Relaxed structures from a DFT study of interstitial H in amorphous In-Ga-Zn oxide (In:Ga:Zn = 10:1:1)

They can include metastable forms and reference structures, such as a clean host or a free molecule. Learned potentials proposed many of the starting structures, and made any amorphous part.

A periodic cell (Ga6HIn60O105Zn6, charge +1), relaxed in r2SCAN:
178
Lattice="13.3499 0 0 0 13.3499 0 0 0 13.3499" pbc="T T T"
O 7.346 3.65 0.146
O 11.024 8.463 0.061
O 3.613 3.507 0.167
In 10.371 12.827 0.31
O 9.457 5.862 0.445
O 11.653 11.076 0.43
Zn 0.598 0.522 0.622
In 7.589 1.521 0.656
O 0.35 4.082 0.722
O 6.221 9.792 0.713
In 4.032 1.475 0.945
In 12.158 2.677 1.048
In 2.218 5.01 0.995
O 0.75 9.162 0.995
O 3.991 12.604 1.081
O 1.404 12.212 1.236
In 12.762 7.483 1.379
O 5.697 5.447 1.469
Zn 13.34 10.952 1.546
O 4.17 7.943 1.689
In 10.411 9.552 1.736
O 8.685 10.502 1.729
In 5.69 11.66 1.741
O 7.205 13.145 1.866
Ga 9.635 6.181 2.213
O 1.209 6.699 2.222
In 2.342 8.626 2.239
O 13.227 1.339 2.33
O 5.446 2.401 2.258
O 10.242 13.07 2.335
In 6.936 4.154 2.401
In 7.261 9.029 2.452
O 10.972 3.393 2.561
O 11.462 6.243 2.637
O 2.873 1.526 2.733
O 7.994 2.319 2.681
O 9.117 7.908 2.67
O 3.197 4.942 2.898
O 11.979 8.971 2.972
In 2.805 12.525 3.008
In 4.76 6.451 3.062
In 8.617 12.029 3.171
O 2.904 10.367 3.332
O 12.864 11.764 3.332
O 8.615 5.173 3.39
In 11.88 0.249 3.533
O 6.695 10.772 3.469
In 6.425 1.002 3.576
O 6.406 7.556 3.626
O 4.91 12.78 3.597
In 4.071 3.154 3.705
O 0.73 3.919 3.723
In 9.57 2.748 3.948
In 12.171 4.558 3.851
In 1.24 1.923 4.013
O 5.62 4.641 4.144
In 1.697 5.833 4.159
O 3.02 7.685 4.164
Zn 11.681 7.428 4.266
In 11.863 10.521 4.579
O 9.848 10.926 4.558
In 8.023 6.89 4.742
O 10.384 1.005 4.788
O 7.676 13.064 4.822
Ga 3.296 9.369 4.875
O 2.119 13.289 4.895
O 13.033 6.192 4.998
O 13.017 1.177 5.219
O 5.452 1.989 5.167
In 5.881 11.743 5.208
O 2.818 2.628 5.373
O 10.992 3.755 5.413
O 8.271 3.045 5.588
O 10.035 6.62 5.613
O 7.902 8.736 5.689
O 11.961 8.729 5.772
O 4.742 10.02 5.83
In 6.359 3.758 5.907
Zn 3.858 0.988 5.983
O 2.169 5.449 6.131
O 2.143 9.99 6.181
In 9.127 0.389 6.293
O 7.364 5.643 6.415
In 8.981 10.405 6.375
O 12.706 11.315 6.394
In 0.676 12.945 6.363
In 9.371 4.63 6.452
O 4.632 12.707 6.6
In 11.848 2.189 6.751
Ga 10.773 7.75 6.885
In 6.266 8.925 6.935
In 0.326 9.408 6.864
In 0.281 5.734 7.014
O 7.005 10.951 7.023
In 2.945 3.793 7.114
O 4.67 7.608 7.14
H 6.679 0.908 7.187
In 3.523 11.105 7.421
O 9.841 12.045 7.41
O 13.131 3.727 7.514
O 5.008 4.262 7.476
O 7.41 0.414 7.587
O 9.941 1.85 7.573
O 12.738 0.507 7.834
O 1.029 7.615 7.755
O 9.967 9.12 7.752
O 3.791 1.891 7.974
In 5.855 6.117 8.017
O 11.869 6.754 7.982
O 1.892 12.343 8.093
O 9.515 4.823 8.455
In 2.992 7.78 8.537
In 11.566 11.672 8.552
O 7.202 8.128 8.722
O 12.978 9.882 8.743
O 7.195 2.988 8.796
O 2.172 4.716 8.821
In 6.676 12.112 8.777
O 2.898 9.817 9.124
In 8.635 1.487 9.249
O 4.656 11.872 9.18
In 3.179 0.244 9.254
In 5.184 2.924 9.281
In 0.508 3.611 9.506
Ga 13.273 0.724 9.615
In 10.837 5.81 9.63
In 9.05 9.17 9.621
Ga 8.214 4.356 9.712
O 4.397 6.748 9.685
In 13.079 7.877 9.702
O 6.79 5.469 9.774
O 1.596 1.542 9.897
In 1.115 10.932 9.942
O 7.835 10.882 10.011
O 12.905 12.353 10.111
O 10.159 0.325 10.156
O 12.387 2.238 10.179
O 12.716 5.355 10.236
O 7.155 0.259 10.271
O 10.58 10.642 10.265
O 1.671 7.335 10.365
O 10.966 7.816 10.472
O 4.423 1.244 10.628
In 6.457 7.404 10.598
In 2.939 5.586 10.739
Zn 9.223 12.141 10.729
O 9.063 3.001 10.773
In 4.145 10.582 10.895
O 4.392 3.954 10.964
O 9.293 5.582 11.081
O 2.541 12.007 11.088
O 5.65 9.201 11.328
O 0.18 9.479 11.306
O 1.475 4.06 11.399
Ga 5.785 0.253 11.507
In 10.877 1.773 11.518
O 8.284 8.527 11.528
In 2.827 2.477 11.656
In 11.627 9.997 11.953
O 5.574 11.85 12.004
In 7.236 10.456 12.19
In 13.038 4.883 12.265
In 9.748 7.271 12.271
O 5.845 6.582 12.377
In 1.538 8.151 12.378
O 3.171 9.449 12.504
O 8.959 11.679 12.569
O 11.279 3.639 12.659
In 9.194 4.097 12.655
O 2.841 6.363 12.805
O 13.207 6.857 12.811
In 5.387 4.62 12.921
O 2.294 1.013 13.034
O 5.785 1.286 13.01
Zn 2.643 12.288 13.011
In 4.79 8.224 13.127
O 12.123 0.849 13.158
O 9.458 1.382 13.151

A periodic cell (Ga6HIn60O105Zn6, charge +1), relaxed in HSE06:
178
Lattice="13.3499 0 0 0 13.3499 0 0 0 13.3499" pbc="T T T"
O 7.349 3.653 0.136
O 11.01 8.459 0.057
O 3.619 3.497 0.159
In 10.359 12.82 0.314
O 9.453 5.876 0.429
O 11.65 11.07 0.413
Zn 0.602 0.533 0.635
In 7.591 1.534 0.668
O 0.347 4.069 0.718
O 6.232 9.82 0.72
In 4.039 1.476 0.951
In 2.212 4.988 0.992
O 0.754 9.148 1.013
In 12.143 2.68 1.055
O 4.001 12.6 1.101
O 1.402 12.216 1.253
In 12.771 7.478 1.396
O 5.697 5.432 1.458
Zn 13.336 10.951 1.559
O 4.14 7.92 1.655
In 10.416 9.554 1.722
O 8.711 10.523 1.775
In 5.707 11.685 1.764
O 7.215 13.163 1.892
Ga 9.625 6.207 2.195
O 1.204 6.696 2.24
O 13.222 1.351 2.323
O 5.449 2.394 2.266
In 2.34 8.612 2.251
O 10.253 13.054 2.329
In 6.936 4.16 2.4
In 7.277 9.06 2.452
O 10.976 3.374 2.587
O 11.452 6.244 2.633
O 9.116 7.933 2.64
O 2.878 1.541 2.733
O 7.99 2.343 2.696
O 3.195 4.939 2.885
In 4.763 6.453 3.029
O 11.96 8.978 2.98
In 2.813 12.519 3.013
In 8.634 12.051 3.195
O 2.904 10.356 3.334
O 12.821 11.76 3.343
O 8.589 5.222 3.371
In 11.878 0.263 3.52
O 6.694 10.784 3.473
In 6.432 1.007 3.586
O 6.41 7.566 3.579
O 4.917 12.787 3.609
In 4.072 3.155 3.696
O 0.72 3.914 3.741
In 12.168 4.558 3.848
In 1.24 1.919 4.006
In 9.566 2.741 3.97
O 5.61 4.651 4.124
In 1.701 5.816 4.154
O 3.039 7.68 4.157
Zn 11.678 7.434 4.266
In 11.849 10.531 4.605
O 9.844 10.943 4.602
In 7.994 6.904 4.732
O 10.343 0.979 4.758
O 7.679 13.064 4.838
Ga 3.312 9.364 4.872
O 2.075 13.286 4.861
O 13.03 6.192 4.989
O 12.985 1.194 5.175
O 5.477 2.015 5.159
In 5.888 11.744 5.21
O 2.834 2.625 5.37
O 10.983 3.775 5.412
O 8.281 3.127 5.587
O 10.021 6.66 5.625
O 7.875 8.731 5.703
O 11.979 8.741 5.785
O 4.748 10.023 5.835
In 6.362 3.793 5.88
Zn 3.901 1.014 5.999
O 2.153 5.424 6.121
O 2.162 9.973 6.181
In 9.185 0.329 6.313
In 9.373 4.691 6.438
O 7.34 5.68 6.405
In 8.956 10.385 6.383
O 12.728 11.312 6.424
In 0.669 12.972 6.355
O 4.628 12.701 6.579
In 11.862 2.237 6.743
Ga 10.789 7.768 6.9
In 0.358 9.389 6.854
In 0.278 5.743 6.995
In 6.257 8.935 6.957
O 7.003 10.954 7.038
In 2.958 3.791 7.107
H 6.758 0.909 7.183
O 4.673 7.624 7.176
In 3.521 11.114 7.411
O 9.88 11.989 7.415
O 13.075 3.796 7.546
O 5.018 4.252 7.463
O 7.463 0.399 7.594
O 9.975 1.797 7.571
O 1.051 7.598 7.741
O 12.907 0.7 7.775
O 9.968 9.131 7.771
O 3.803 1.889 7.981
In 5.824 6.107 8.012
O 11.874 6.766 7.992
O 1.912 12.345 8.077
O 9.518 4.828 8.441
In 11.553 11.471 8.539
In 2.987 7.788 8.559
O 7.187 8.183 8.746
O 13 9.817 8.735
O 7.186 2.988 8.837
O 2.184 4.646 8.83
In 6.667 12.125 8.788
O 2.893 9.819 9.121
In 3.171 0.248 9.247
O 4.648 11.869 9.166
In 8.643 1.497 9.256
In 5.179 2.907 9.286
In 0.491 3.596 9.508
Ga 13.274 0.72 9.579
In 10.842 5.794 9.627
In 9 9.178 9.623
Ga 8.215 4.368 9.701
O 6.814 5.514 9.738
O 4.373 6.726 9.681
In 13.076 7.848 9.706
O 1.603 1.512 9.931
In 1.119 10.918 9.938
O 7.841 10.91 10.012
O 12.894 12.323 9.965
O 7.121 0.284 10.248
O 10.125 0.351 10.205
O 12.4 2.211 10.208
O 12.699 5.322 10.256
O 10.579 10.592 10.294
O 1.652 7.308 10.358
O 10.995 7.78 10.485
O 4.408 1.24 10.633
In 6.433 7.41 10.595
In 2.925 5.555 10.731
Zn 9.249 12.132 10.745
O 9.075 3.021 10.767
In 4.139 10.584 10.888
O 4.398 3.946 10.961
O 9.295 5.586 11.07
O 2.524 11.973 11.102
O 5.656 9.216 11.328
O 0.186 9.471 11.302
O 1.463 4.037 11.394
Ga 5.778 0.261 11.505
In 10.875 1.78 11.538
O 8.28 8.522 11.52
In 2.817 2.465 11.654
In 11.644 9.956 11.969
O 5.565 11.852 11.975
In 7.226 10.477 12.179
In 13.042 4.878 12.274
In 9.746 7.272 12.252
O 5.798 6.591 12.362
In 1.537 8.117 12.373
O 3.171 9.399 12.464
In 9.188 4.115 12.641
O 8.944 11.672 12.581
O 11.267 3.642 12.678
O 2.785 6.311 12.788
O 13.202 6.847 12.835
In 5.375 4.626 12.918
O 2.309 1.013 13.046
O 5.795 1.259 13.029
Zn 2.643 12.3 13.025
In 4.81 8.259 13.13
O 12.107 0.855 13.172
O 9.444 1.361 13.159

A periodic cell (Ga6HIn60O105Zn6, charge -1), relaxed in r2SCAN:
178
Lattice="13.3499 0 0 0 13.3499 0 0 0 13.3499" pbc="T T T"
O 3.695 3.539 0.019
O 10.997 8.466 0.034
In 10.395 12.758 0.334
O 7.661 3.538 0.43
O 9.534 5.861 0.43
O 11.651 11.049 0.407
Zn 0.619 0.503 0.582
In 7.675 1.439 0.688
O 0.427 4.055 0.687
O 6.213 9.737 0.715
In 4.058 1.508 0.873
In 2.296 5.012 0.899
O 0.754 9.137 0.981
O 4.004 12.614 1.047
In 12.241 2.669 1.076
O 1.428 12.193 1.177
O 5.742 5.355 1.387
In 12.759 7.447 1.388
Zn 0.006 10.935 1.465
O 4.171 7.894 1.664
In 10.4 9.5 1.739
O 8.686 10.47 1.735
In 5.678 11.607 1.707
O 7.198 13.072 1.843
O 5.448 2.376 2.232
Ga 9.643 6.133 2.209
O 1.226 6.676 2.183
In 2.347 8.591 2.231
O 13.245 1.277 2.329
O 10.178 13.149 2.344
In 6.968 4.079 2.407
In 7.271 8.972 2.48
O 11.028 3.303 2.603
O 11.473 6.183 2.627
O 9.129 7.869 2.588
O 2.863 1.531 2.654
O 7.984 2.187 2.768
O 3.202 4.913 2.832
O 11.986 8.897 2.946
In 4.811 6.383 2.987
In 2.812 12.515 2.958
O 12.767 11.753 3.181
In 8.606 11.993 3.166
O 2.883 10.344 3.326
O 8.653 5.087 3.381
O 6.67 10.719 3.449
In 11.845 0.236 3.547
In 6.39 0.947 3.549
O 6.483 7.423 3.613
O 4.897 12.722 3.557
In 4.048 3.123 3.659
O 0.674 3.896 3.703
In 9.568 2.705 3.945
In 12.122 4.556 3.929
In 1.239 1.909 3.966
O 5.622 4.593 4.107
In 1.684 5.796 4.103
O 3.034 7.658 4.13
Zn 11.628 7.396 4.285
In 11.89 10.481 4.498
O 9.86 10.843 4.481
In 8.086 6.764 4.819
O 7.641 13.018 4.792
O 2.117 13.29 4.833
O 10.404 0.991 4.908
Ga 3.317 9.329 4.862
O 13.045 6.178 5.008
O 5.346 1.949 5.074
O 13.037 1.157 5.201
In 5.88 11.722 5.191
O 2.77 2.625 5.341
O 10.876 3.739 5.425
O 10.112 6.703 5.501
O 8.156 2.753 5.572
O 7.926 8.692 5.648
O 11.978 8.746 5.768
O 4.772 9.992 5.792
In 6.296 3.647 5.864
Zn 3.832 0.973 5.971
O 2.208 5.442 6.056
O 2.216 9.888 6.23
O 12.862 11.302 6.152
In 8.94 0.506 6.318
In 9.029 10.407 6.338
In 0.702 12.949 6.345
O 7.403 5.445 6.4
O 4.581 12.667 6.546
In 11.841 2.131 6.683
In 9.261 4.091 6.752
In 0.311 9.47 6.84
Ga 10.772 7.746 6.857
In 6.301 8.931 6.894
In 0.346 5.735 7.03
O 7.045 10.958 6.96
In 2.888 3.775 7.098
O 4.697 7.594 7.069
O 9.906 12.103 7.279
O 4.96 4.22 7.413
In 3.533 11.087 7.411
O 13.07 3.698 7.451
O 9.924 2.107 7.588
O 1.023 7.658 7.694
O 9.934 9.095 7.737
O 7.495 0.485 7.757
O 12.692 0.46 7.845
O 3.743 1.869 7.918
In 5.827 6.072 7.916
O 11.879 6.789 8.002
O 1.889 12.353 8.078
In 2.973 7.821 8.443
O 9.361 4.989 8.527
O 1.936 4.851 8.663
O 7.181 8.224 8.703
O 12.967 9.953 8.718
In 6.718 12.195 8.696
O 7.21 3.074 8.837
In 11.339 12.011 8.781
O 2.902 9.834 9.119
O 4.697 11.883 9.149
In 3.22 0.225 9.238
In 5.191 2.87 9.212
In 8.591 1.502 9.267
In 0.393 3.652 9.467
Ga -0.001 0.735 9.6
In 10.773 5.885 9.629
O 4.319 6.77 9.61
In 13.027 7.97 9.631
In 8.996 9.229 9.591
O 6.759 5.587 9.668
O 1.639 1.561 9.84
Ga 8.131 4.409 9.862
In 1.076 10.957 9.914
O 10.194 0.245 10.046
O 7.762 10.905 9.992
O 12.397 2.197 10.173
O 12.917 12.418 10.195
O 12.589 5.298 10.262
O 1.58 7.373 10.324
O 10.5 10.696 10.281
O 7.292 0.211 10.447
In 6.373 7.447 10.524
O 10.924 7.866 10.486
O 4.505 1.209 10.589
O 4.088 3.915 10.616
In 2.838 5.622 10.65
O 9.166 2.987 10.762
Zn 9.012 12.261 10.82
In 4.137 10.606 10.861
O 2.538 12.034 11.035
O 9.232 5.585 11.119
O 1.397 4.08 11.335
O 5.604 9.219 11.307
O 0.131 9.524 11.299
Ga 5.821 0.243 11.544
In 10.902 1.712 11.505
H 6.627 3.883 11.507
O 8.237 8.54 11.498
In 2.799 2.509 11.569
In 11.549 9.98 11.92
O 5.547 11.842 12.04
In 7.204 10.421 12.188
In 13.012 4.882 12.273
O 5.788 6.615 12.317
In 9.677 7.297 12.281
In 1.481 8.178 12.344
O 3.132 9.476 12.48
O 8.953 11.587 12.6
O 11.315 3.575 12.697
In 9.264 4.082 12.665
O 2.787 6.413 12.729
In 5.59 4.564 12.793
O 13.167 6.855 12.809
O 2.312 1.036 12.975
O 9.453 1.177 13.011
O 5.847 1.292 13.03
Zn 2.679 12.3 12.964
In 4.733 8.212 13.087
O 12.15 0.833 13.164

A periodic cell (Ga6HIn60O105Zn6, charge -1), relaxed in HSE06:
178
Lattice="13.3499 0 0 0 13.3499 0 0 0 13.3499" pbc="T T T"
O 3.675 3.537 0.017
O 9.55 5.898 0.403
O 11.663 11.062 0.382
In 10.39 12.736 0.355
O 7.765 3.505 0.467
Zn 0.628 0.512 0.605
In 7.7 1.435 0.69
O 0.417 4.041 0.685
O 6.232 9.764 0.727
In 4.071 1.512 0.875
In 2.274 4.994 0.907
O 0.77 9.118 1.004
In 12.233 2.668 1.089
O 4.02 12.605 1.063
O 1.438 12.197 1.19
O 5.766 5.344 1.367
In 12.775 7.438 1.415
Zn 0.017 10.931 1.463
O 4.143 7.865 1.63
In 10.412 9.496 1.699
In 5.707 11.634 1.724
O 8.729 10.501 1.79
O 7.218 13.087 1.863
O 5.454 2.375 2.232
Ga 9.638 6.155 2.188
O 1.223 6.669 2.213
O 13.245 1.285 2.344
In 2.352 8.573 2.255
O 10.178 13.179 2.347
In 6.987 4.073 2.383
O 9.137 7.896 2.529
In 7.303 9.002 2.494
O 11.036 3.283 2.627
O 11.467 6.176 2.626
O 2.874 1.547 2.651
O 7.981 2.192 2.797
O 3.209 4.913 2.82
In 4.833 6.38 2.949
O 11.967 8.889 2.936
In 2.832 12.503 2.962
O 12.697 11.741 3.155
In 8.632 12.02 3.197
O 2.886 10.328 3.342
O 8.634 5.13 3.356
O 6.68 10.735 3.45
In 11.85 0.24 3.546
In 6.394 0.955 3.554
In 4.054 3.125 3.646
O 6.499 7.432 3.575
O 4.912 12.728 3.564
O 0.673 3.883 3.718
In 12.124 4.547 3.927
In 1.25 1.899 3.968
In 9.573 2.683 3.956
O 5.625 4.599 4.074
In 1.693 5.773 4.104
O 3.062 7.647 4.127
Zn 11.623 7.383 4.29
In 11.88 10.467 4.495
O 9.867 10.879 4.532
In 8.068 6.766 4.824
O 7.643 13.03 4.804
O 2.085 13.281 4.796
O 10.401 0.98 4.913
Ga 3.345 9.313 4.869
O 13.045 6.158 5.007
O 5.363 1.976 5.064
O 13.035 1.156 5.204
In 5.892 11.719 5.19
O 2.788 2.616 5.337
O 10.873 3.735 5.417
O 10.096 6.727 5.5
O 8.159 2.791 5.576
O 7.914 8.693 5.65
In 6.301 3.681 5.83
O 11.986 8.742 5.769
O 4.795 9.993 5.794
Zn 3.872 0.99 5.98
O 2.197 5.407 6.048
O 12.948 11.259 6.085
In 8.954 0.489 6.333
O 2.263 9.826 6.267
In 0.697 12.944 6.335
O 7.384 5.462 6.4
In 9.027 10.401 6.355
O 4.576 12.656 6.52
In 11.84 2.127 6.679
In 9.275 4.086 6.747
In 0.338 9.441 6.823
Ga 10.779 7.751 6.858
In 6.311 8.935 6.907
In 0.35 5.715 7.022
O 7.055 10.964 6.965
In 2.898 3.763 7.091
O 4.716 7.603 7.089
O 9.919 12.1 7.288
O 4.966 4.206 7.4
In 3.534 11.095 7.402
O 13.017 3.709 7.465
O 9.923 2.097 7.582
O 1.045 7.622 7.671
O 9.909 9.079 7.74
O 7.524 0.481 7.777
O 12.696 0.465 7.836
O 3.75 1.867 7.927
In 5.793 6.055 7.922
O 11.884 6.789 8
O 1.905 12.367 8.055
In 2.973 7.839 8.429
O 9.368 4.974 8.517
O 1.909 4.791 8.649
O 7.165 8.279 8.728
O 13.038 9.903 8.707
In 6.719 12.202 8.697
In 11.268 12.088 8.844
O 7.18 3.076 8.907
O 2.923 9.838 9.117
O 4.699 11.896 9.131
In 3.222 0.222 9.238
In 5.167 2.868 9.222
In 8.582 1.526 9.28
In 0.347 3.641 9.469
Ga 0.014 0.719 9.588
In 10.771 5.889 9.612
O 4.276 6.745 9.587
In 13.021 7.975 9.619
In 8.981 9.261 9.592
O 6.769 5.624 9.654
O 1.646 1.532 9.848
Ga 8.133 4.432 9.855
In 1.077 10.938 9.915
O 7.771 10.939 9.992
O 10.171 0.26 10.069
O 12.401 2.157 10.19
O 12.918 12.399 10.162
O 12.54 5.242 10.287
O 1.541 7.352 10.32
O 10.509 10.689 10.282
O 7.282 0.228 10.451
In 6.352 7.465 10.516
O 10.941 7.847 10.47
O 4.497 1.21 10.592
O 4.059 3.911 10.612
In 2.793 5.605 10.626
O 9.17 3.003 10.768
In 4.135 10.612 10.844
Zn 8.956 12.318 10.876
O 2.532 12.013 11.033
O 9.228 5.601 11.1
O 1.365 4.053 11.318
O 5.611 9.245 11.303
O 0.138 9.523 11.307
Ga 5.813 0.252 11.548
In 10.903 1.722 11.531
O 8.234 8.543 11.48
In 2.778 2.508 11.57
H 6.6 3.912 11.598
In 11.568 9.996 11.907
O 5.541 11.845 12.013
In 9.687 7.317 12.249
In 7.199 10.431 12.175
In 13.009 4.88 12.283
O 5.709 6.659 12.294
In 1.472 8.147 12.342
O 3.125 9.44 12.44
In 9.273 4.124 12.65
O 8.942 11.557 12.617
O 11.305 3.572 12.716
O 2.707 6.347 12.707
In 5.506 4.625 12.779
O 13.148 6.843 12.843
O 2.33 1.037 12.981
O 9.435 1.092 12.967
Zn 2.686 12.313 12.971
O 5.863 1.266 13.053
In 4.756 8.287 13.098
O 12.147 0.852 13.189
O 10.986 8.501 13.338

A periodic cell (Ga6HIn60O105Zn6, charge +1), relaxed in r2SCAN:
178
Lattice="13.3499 0 0 0 13.3499 0 0 0 13.3499" pbc="T T T"
O 11.036 8.466 0.038
O 7.318 3.632 0.133
O 3.584 3.499 0.151
In 10.374 12.834 0.323
O 9.449 5.822 0.441
O 11.659 11.086 0.448
Zn 0.572 0.494 0.591
In 7.558 1.498 0.633
O 0.366 4.052 0.688
O 6.24 9.746 0.693
In 3.999 1.46 0.925
In 12.157 2.68 1.046
In 2.207 5.023 0.977
O 0.76 9.159 0.992
O 3.983 12.582 1.078
O 1.397 12.201 1.226
In 12.757 7.485 1.378
O 5.644 5.412 1.465
Zn 13.337 10.938 1.565
O 4.201 7.963 1.714
In 10.402 9.545 1.721
O 8.677 10.502 1.701
In 5.684 11.609 1.698
O 7.176 13.113 1.842
O 5.413 2.379 2.23
Ga 9.618 6.157 2.208
O 1.214 6.708 2.207
In 2.351 8.616 2.237
O 13.197 1.308 2.305
O 10.208 13.128 2.348
In 6.922 4.143 2.382
In 7.281 8.954 2.437
O 9.135 7.907 2.532
O 7.959 2.287 2.649
O 10.969 3.349 2.578
O 11.452 6.228 2.595
O 2.837 1.489 2.724
O 3.167 4.952 2.891
O 11.982 8.973 2.953
In 2.8 12.514 2.999
In 4.768 6.445 3.079
In 8.613 12.006 3.143
O 2.87 10.365 3.345
O 12.86 11.774 3.347
O 8.612 5.119 3.371
O 6.679 10.693 3.418
In 11.847 0.245 3.557
In 6.381 0.973 3.551
O 6.489 7.45 3.634
O 4.901 12.707 3.6
In 4.037 3.165 3.652
O 0.625 3.957 3.672
In 1.182 1.985 3.929
In 9.539 2.684 3.914
In 12.065 4.598 3.897
O 5.607 4.614 4.135
In 1.65 5.83 4.142
Zn 11.6 7.456 4.24
O 3.03 7.689 4.172
O 9.834 10.85 4.5
In 11.863 10.518 4.587
O 7.638 13.022 4.774
O 10.379 0.988 4.897
In 8.053 6.758 4.853
Ga 3.279 9.375 4.883
O 12.998 6.215 4.982
O 2.203 13.261 4.955
O 5.3 1.959 5.073
In 5.947 11.654 5.136
O 13.047 1.16 5.167
O 2.71 2.709 5.308
O 10.867 3.736 5.418
O 10.099 6.77 5.448
O 8.113 2.727 5.518
O 7.888 8.682 5.709
O 12.011 8.756 5.775
Zn 3.689 1.028 5.859
In 6.268 3.648 5.883
O 4.711 10.071 5.87
O 2.136 5.477 6.116
O 2.157 9.988 6.21
In 8.944 0.473 6.335
O 7.406 5.423 6.441
In 8.989 10.394 6.35
O 12.722 11.329 6.408
In 0.69 12.946 6.353
O 4.728 12.81 6.542
In 11.852 2.162 6.678
In 9.229 4.027 6.734
Ga 10.77 7.75 6.838
In 0.334 9.404 6.868
In 0.24 5.754 6.989
In 6.284 8.915 6.97
O 7.003 10.939 6.995
In 2.893 3.802 7.088
O 4.709 7.58 7.134
H 5.383 13.303 7.069
O 9.873 12.063 7.331
O 13.102 3.735 7.476
O 4.963 4.235 7.461
In 3.546 11.049 7.472
O 9.894 2.079 7.571
O 7.412 0.411 7.721
O 9.987 9.129 7.739
O 12.77 0.568 7.791
O 1.035 7.609 7.757
O 3.747 1.845 7.909
In 5.886 6.062 8.014
O 11.861 6.775 7.97
O 1.95 12.332 8.051
O 9.399 4.98 8.484
In 2.993 7.745 8.523
In 11.549 11.626 8.509
O 7.229 8.085 8.725
O 12.991 9.867 8.749
O 7.197 3.046 8.794
O 2.153 4.714 8.805
In 6.807 12.109 8.814
O 2.912 9.79 9.146
O 4.721 11.865 9.108
In 5.168 2.883 9.23
In 3.148 0.237 9.267
In 8.534 1.45 9.267
In 0.479 3.626 9.476
Ga 13.249 0.742 9.588
In 10.823 5.829 9.617
In 9.095 9.127 9.627
O 4.389 6.726 9.669
In 13.075 7.867 9.698
Ga 8.197 4.383 9.789
O 6.741 5.455 9.823
O 1.581 1.543 9.893
O 7.877 10.831 10.035
In 1.105 10.916 9.954
O 12.91 12.356 10.036
O 10.151 0.336 10.102
O 12.373 2.251 10.168
O 12.7 5.367 10.223
O 10.602 10.64 10.255
O 7.211 0.198 10.428
O 1.664 7.33 10.369
O 10.946 7.817 10.468
O 4.434 1.22 10.592
In 6.456 7.396 10.602
In 2.933 5.576 10.729
Zn 9.255 12.147 10.739
O 9.04 2.983 10.78
O 4.368 3.92 10.931
In 4.162 10.569 10.878
O 9.297 5.564 11.103
O 2.558 12.004 11.056
O 5.652 9.187 11.317
O 0.174 9.485 11.317
O 1.458 4.066 11.373
Ga 5.757 0.221 11.528
In 10.851 1.766 11.492
O 8.285 8.503 11.535
In 2.803 2.478 11.639
In 11.617 10.011 11.964
O 5.556 11.813 12.024
In 7.26 10.43 12.188
In 13.025 4.876 12.253
In 9.741 7.252 12.295
O 5.836 6.569 12.381
In 1.536 8.152 12.377
O 3.172 9.455 12.503
O 9.011 11.639 12.565
O 11.277 3.622 12.654
In 9.189 4.062 12.671
O 2.855 6.372 12.8
O 13.217 6.843 12.815
In 5.368 4.604 12.903
O 2.28 0.99 13.005
O 5.741 1.276 13.009
Zn 2.643 12.26 13.001
O 12.105 0.84 13.136
O 9.438 1.377 13.142
In 4.782 8.208 13.126
